Relaxed structures from a DFT study of NH3 adsorbed on bare ZrN(100)

They can include metastable forms and reference structures, such as a clean host or a free molecule. Learned potentials proposed many of the starting structures, and made any amorphous part.

A slab (H3N53Zr52), relaxed in r2SCAN+rVV10 with the first 52 atoms held:
108
Lattice="11.6696 0 0 0 11.6696 0 0 0 24" pbc="T T F"
N 0 0 5
Zr 2.244 0.449 5
N 4.488 0.898 5
Zr 6.732 1.347 5
N 8.977 1.795 5
Zr 11.221 2.244 5
N 1.795 2.693 5
Zr 4.04 3.142 5
N 6.284 3.591 5
Zr 8.528 4.04 5
N 10.772 4.488 5
Zr 1.347 4.937 5
N 3.591 5.386 5
Zr 5.835 5.835 5
N 8.079 6.284 5
Zr 10.323 6.732 5
N 0.898 7.181 5
Zr 3.142 7.63 5
N 5.386 8.079 5
Zr 7.63 8.528 5
N 9.874 8.977 5
Zr 0.449 9.425 5
N 2.693 9.874 5
Zr 4.937 10.323 5
N 7.181 10.772 5
Zr 9.425 11.221 5
Zr 0 0 7.289
N 2.244 0.449 7.289
Zr 4.488 0.898 7.289
N 6.732 1.347 7.289
Zr 8.977 1.795 7.289
N 11.221 2.244 7.289
Zr 1.795 2.693 7.289
N 4.04 3.142 7.289
Zr 6.284 3.591 7.289
N 8.528 4.04 7.289
Zr 10.772 4.488 7.289
N 1.347 4.937 7.289
Zr 3.591 5.386 7.289
N 5.835 5.835 7.289
Zr 8.079 6.284 7.289
N 10.323 6.732 7.289
Zr 0.898 7.181 7.289
N 3.142 7.63 7.289
Zr 5.386 8.079 7.289
N 7.63 8.528 7.289
Zr 9.874 8.977 7.289
N 0.449 9.425 7.289
Zr 2.693 9.874 7.289
N 4.937 10.323 7.289
Zr 7.181 10.772 7.289
N 9.425 11.221 7.289
N 0 0 9.611
Zr 2.244 0.448 9.58
N 4.489 0.896 9.61
Zr 6.733 1.347 9.58
N 8.977 1.79 9.616
Zr 11.22 2.243 9.579
N 1.794 2.693 9.61
Zr 4.039 3.142 9.58
N 6.285 3.591 9.61
Zr 8.528 4.04 9.579
N 10.771 4.493 9.615
Zr 1.346 4.937 9.58
N 3.59 5.387 9.61
Zr 5.834 5.836 9.581
N 8.079 6.285 9.611
Zr 10.32 6.746 9.587
N 0.897 7.181 9.611
Zr 3.141 7.631 9.579
N 5.391 8.08 9.617
Zr 7.643 8.53 9.587
N 9.874 8.977 9.599
Zr 0.435 9.423 9.587
N 2.688 9.873 9.615
Zr 4.938 10.322 9.579
N 7.182 10.772 9.611
Zr 9.428 11.208 9.587
Zr 0.003 0.004 11.776
Zr 4.487 0.897 11.776
Zr 8.977 1.799 11.781
Zr 1.795 2.695 11.776
Zr 6.284 3.589 11.776
Zr 10.772 4.486 11.78
Zr 3.592 5.386 11.777
Zr 8.077 6.278 11.776
Zr 0.902 7.179 11.776
Zr 5.382 8.079 11.781
Zr 2.695 9.874 11.779
Zr 7.176 10.775 11.776
N 2.245 0.45 11.913
N 6.731 1.348 11.912
N 11.222 2.245 11.915
N 4.039 3.142 11.915
N 8.527 4.039 11.915
N 1.348 4.936 11.913
N 5.833 5.833 11.913
N 10.325 6.726 11.916
N 3.142 7.629 11.916
N 7.624 8.526 11.914
Zr 9.874 8.976 11.851
N 0.455 9.427 11.918
N 4.936 10.324 11.915
N 9.424 11.227 11.916
N 9.768 9.002 14.286
H 8.866 8.635 14.575
H 9.833 9.956 14.631
H 10.488 8.453 14.745

A slab (H3N53Zr52), relaxed in rev-vdW-DF2 with the first 52 atoms held:
108
Lattice="11.6754 0 0 0 11.6754 0 0 0 24.012" pbc="T T F"
N 0 0 5.003
Zr 2.245 0.449 5.003
N 4.49 0.898 5.003
Zr 6.735 1.348 5.003
N 8.982 1.796 5.003
Zr 11.227 2.245 5.003
N 1.796 2.694 5.003
Zr 4.042 3.144 5.003
N 6.287 3.593 5.003
Zr 8.532 4.042 5.003
N 10.777 4.49 5.003
Zr 1.348 4.939 5.003
N 3.593 5.389 5.003
Zr 5.838 5.838 5.003
N 8.083 6.287 5.003
Zr 10.328 6.735 5.003
N 0.898 7.185 5.003
Zr 3.144 7.634 5.003
N 5.389 8.083 5.003
Zr 7.634 8.532 5.003
N 9.879 8.982 5.003
Zr 0.449 9.43 5.003
N 2.694 9.879 5.003
Zr 4.939 10.328 5.003
N 7.185 10.777 5.003
Zr 9.43 11.227 5.003
Zr 0 0 7.293
N 2.245 0.449 7.293
Zr 4.49 0.898 7.293
N 6.735 1.348 7.293
Zr 8.982 1.796 7.293
N 11.227 2.245 7.293
Zr 1.796 2.694 7.293
N 4.042 3.144 7.293
Zr 6.287 3.593 7.293
N 8.532 4.042 7.293
Zr 10.777 4.49 7.293
N 1.348 4.939 7.293
Zr 3.593 5.389 7.293
N 5.838 5.838 7.293
Zr 8.083 6.287 7.293
N 10.328 6.735 7.293
Zr 0.898 7.185 7.293
N 3.144 7.634 7.293
Zr 5.389 8.083 7.293
N 7.634 8.532 7.293
Zr 9.879 8.982 7.293
N 0.449 9.43 7.293
Zr 2.694 9.879 7.293
N 4.939 10.328 7.293
Zr 7.185 10.777 7.293
N 9.43 11.227 7.293
N 0 -0.001 9.616
Zr 2.245 0.448 9.582
N 4.491 0.897 9.615
Zr 6.736 1.347 9.582
N 8.982 1.792 9.62
Zr 11.226 2.244 9.581
N 1.795 2.694 9.615
Zr 4.042 3.143 9.582
N 6.288 3.593 9.614
Zr 8.533 4.042 9.581
N 10.777 4.495 9.621
Zr 1.347 4.939 9.583
N 3.592 5.39 9.615
Zr 5.837 5.838 9.582
N 8.083 6.287 9.616
Zr 10.326 6.748 9.589
N 0.897 7.185 9.616
Zr 3.143 7.635 9.581
N 5.393 8.084 9.621
Zr 7.647 8.534 9.589
N 9.879 8.981 9.602
Zr 0.436 9.427 9.589
N 2.69 9.878 9.62
Zr 4.941 10.328 9.581
N 7.185 10.777 9.616
Zr 9.433 11.213 9.589
Zr 0.002 0.004 11.782
Zr 4.489 0.897 11.782
Zr 8.981 1.798 11.785
Zr 1.796 2.695 11.782
Zr 6.287 3.591 11.782
Zr 10.778 4.487 11.786
Zr 3.594 5.389 11.782
Zr 8.081 6.282 11.782
Zr 0.903 7.183 11.782
Zr 5.386 8.083 11.786
Zr 2.696 9.879 11.785
Zr 7.181 10.78 11.782
N 2.247 0.45 11.914
N 6.735 1.348 11.914
N 11.228 2.245 11.917
N 4.042 3.143 11.916
N 8.531 4.041 11.916
N 1.349 4.938 11.914
N 5.836 5.836 11.914
N 10.33 6.729 11.916
N 3.144 7.633 11.917
N 7.628 8.53 11.917
Zr 9.879 8.981 11.854
N 0.455 9.432 11.917
N 4.939 10.33 11.916
N 9.428 11.232 11.918
N 9.845 8.892 14.295
H 10.216 7.987 14.607
H 8.883 8.964 14.645
H 10.397 9.627 14.748

A slab (H3N53Zr52), relaxed in vdW-DF2 with the first 52 atoms held:
108
Lattice="11.9497 0 0 0 11.9497 0 0 0 24.576" pbc="T T F"
N 0 0 5.12
Zr 2.298 0.46 5.12
N 4.596 0.92 5.12
Zr 6.894 1.379 5.12
N 9.192 1.838 5.12
Zr 11.49 2.298 5.12
N 1.838 2.758 5.12
Zr 4.137 3.217 5.12
N 6.435 3.677 5.12
Zr 8.733 4.137 5.12
N 11.03 4.596 5.12
Zr 1.379 5.056 5.12
N 3.677 5.515 5.12
Zr 5.975 5.975 5.12
N 8.273 6.435 5.12
Zr 10.571 6.894 5.12
N 0.92 7.353 5.12
Zr 3.217 7.813 5.12
N 5.515 8.273 5.12
Zr 7.813 8.733 5.12
N 10.111 9.192 5.12
Zr 0.46 9.651 5.12
N 2.758 10.111 5.12
Zr 5.056 10.571 5.12
N 7.353 11.03 5.12
Zr 9.651 11.49 5.12
Zr 0 0 7.464
N 2.298 0.46 7.464
Zr 4.596 0.92 7.464
N 6.894 1.379 7.464
Zr 9.192 1.838 7.464
N 11.49 2.298 7.464
Zr 1.838 2.758 7.464
N 4.137 3.217 7.464
Zr 6.435 3.677 7.464
N 8.733 4.137 7.464
Zr 11.03 4.596 7.464
N 1.379 5.056 7.464
Zr 3.677 5.515 7.464
N 5.975 5.975 7.464
Zr 8.273 6.435 7.464
N 10.571 6.894 7.464
Zr 0.92 7.353 7.464
N 3.217 7.813 7.464
Zr 5.515 8.273 7.464
N 7.813 8.733 7.464
Zr 10.111 9.192 7.464
N 0.46 9.651 7.464
Zr 2.758 10.111 7.464
N 5.056 10.571 7.464
Zr 7.353 11.03 7.464
N 9.651 11.49 7.464
Zr 2.298 0.459 9.812
Zr 6.895 1.379 9.812
Zr 11.489 2.297 9.811
Zr 4.136 3.217 9.812
Zr 8.734 4.138 9.811
Zr 1.378 5.055 9.813
Zr 5.975 5.976 9.813
Zr 10.568 6.91 9.821
Zr 3.216 7.814 9.811
Zr 7.829 8.735 9.821
N 10.111 9.192 9.842
Zr 0.444 9.648 9.821
Zr 5.057 10.57 9.811
Zr 9.655 11.474 9.821
N 0 -0.001 9.86
N 4.596 0.918 9.858
N 9.193 1.833 9.866
N 1.837 2.757 9.859
N 6.436 3.677 9.858
N 11.03 4.601 9.867
N 3.677 5.517 9.858
N 8.273 6.435 9.859
N 0.918 7.353 9.859
N 5.521 8.274 9.867
N 2.752 10.11 9.866
N 7.354 11.031 9.86
Zr 0.003 0.006 12.076
Zr 4.593 0.918 12.075
Zr 9.193 1.841 12.081
Zr 1.838 2.76 12.076
Zr 6.435 3.674 12.075
Zr 11.03 4.593 12.082
Zr 3.679 5.516 12.076
Zr 8.269 6.428 12.075
Zr 0.926 7.351 12.076
Zr 5.512 8.273 12.082
Zr 2.76 10.111 12.081
Zr 7.348 11.035 12.076
N 2.3 0.461 12.181
N 6.892 1.38 12.181
N 11.492 2.299 12.183
N 4.136 3.217 12.183
N 8.731 4.135 12.183
N 1.381 5.054 12.181
N 5.973 5.973 12.181
N 10.572 6.889 12.183
N 3.218 7.812 12.184
N 7.808 8.731 12.184
Zr 10.111 9.191 12.152
N 0.464 9.653 12.185
N 5.054 10.573 12.182
N 9.65 11.495 12.185
N 10.072 9.13 14.646
H 10.482 8.261 14.993
H 9.112 9.169 14.994
H 10.584 9.9 15.079

A slab (H3N53Zr52), relaxed in RPBE with the first 52 atoms held:
108
Lattice="11.7758 0 0 0 11.7758 0 0 0 24.2184" pbc="T T F"
N 0 0 5.045
Zr 2.264 0.453 5.045
N 4.529 0.906 5.045
Zr 6.793 1.359 5.045
N 9.059 1.811 5.045
Zr 11.323 2.264 5.045
N 1.811 2.717 5.045
Zr 4.077 3.171 5.045
N 6.341 3.624 5.045
Zr 8.606 4.077 5.045
N 10.87 4.529 5.045
Zr 1.359 4.982 5.045
N 3.624 5.435 5.045
Zr 5.888 5.888 5.045
N 8.152 6.341 5.045
Zr 10.417 6.793 5.045
N 0.906 7.246 5.045
Zr 3.171 7.699 5.045
N 5.435 8.152 5.045
Zr 7.699 8.606 5.045
N 9.964 9.059 5.045
Zr 0.453 9.511 5.045
N 2.717 9.964 5.045
Zr 4.982 10.417 5.045
N 7.246 10.87 5.045
Zr 9.511 11.323 5.045
Zr 0 0 7.355
N 2.264 0.453 7.355
Zr 4.529 0.906 7.355
N 6.793 1.359 7.355
Zr 9.059 1.811 7.355
N 11.323 2.264 7.355
Zr 1.811 2.717 7.355
N 4.077 3.171 7.355
Zr 6.341 3.624 7.355
N 8.606 4.077 7.355
Zr 10.87 4.529 7.355
N 1.359 4.982 7.355
Zr 3.624 5.435 7.355
N 5.888 5.888 7.355
Zr 8.152 6.341 7.355
N 10.417 6.793 7.355
Zr 0.906 7.246 7.355
N 3.171 7.699 7.355
Zr 5.435 8.152 7.355
N 7.699 8.606 7.355
Zr 9.964 9.059 7.355
N 0.453 9.511 7.355
Zr 2.717 9.964 7.355
N 4.982 10.417 7.355
Zr 7.246 10.87 7.355
N 9.511 11.323 7.355
Zr 2.265 0.452 9.668
N 4.529 0.905 9.691
Zr 6.794 1.359 9.667
N 9.059 1.807 9.695
Zr 11.322 2.263 9.666
N 1.811 2.717 9.691
Zr 4.076 3.17 9.667
N 6.342 3.624 9.691
Zr 8.606 4.077 9.667
N 10.869 4.534 9.696
Zr 1.358 4.982 9.668
N 3.623 5.436 9.691
Zr 5.888 5.889 9.668
N 8.153 6.342 9.693
Zr 10.414 6.808 9.675
N 0.905 7.247 9.693
Zr 3.169 7.7 9.666
N 5.44 8.153 9.695
Zr 7.714 8.608 9.676
N 9.964 9.058 9.692
Zr 0.439 9.508 9.675
N 2.713 9.963 9.695
Zr 4.983 10.417 9.666
N 7.248 10.87 9.693
Zr 9.514 11.308 9.675
N 0 11.774 9.693
Zr 0.003 0.007 11.869
Zr 4.527 0.906 11.869
Zr 9.058 1.814 11.871
Zr 1.812 2.719 11.869
Zr 6.341 3.621 11.869
Zr 10.87 4.525 11.871
Zr 3.625 5.435 11.869
Zr 8.148 6.335 11.869
Zr 0.913 7.243 11.869
Zr 5.432 8.153 11.871
Zr 2.72 9.964 11.871
Zr 7.241 10.874 11.869
N 2.266 0.455 12.031
N 6.792 1.36 12.031
N 11.324 2.265 12.034
N 4.076 3.17 12.033
N 8.604 4.076 12.034
N 1.361 4.981 12.031
N 5.887 5.887 12.031
N 10.419 6.784 12.031
N 3.171 7.699 12.034
N 7.691 8.603 12.032
Zr 9.964 9.058 11.956
N 0.462 9.514 12.031
N 4.982 10.419 12.034
N 9.509 11.331 12.032
N 9.991 8.989 14.483
H 10.134 8.025 14.795
H 9.12 9.316 14.908
H 10.751 9.548 14.88
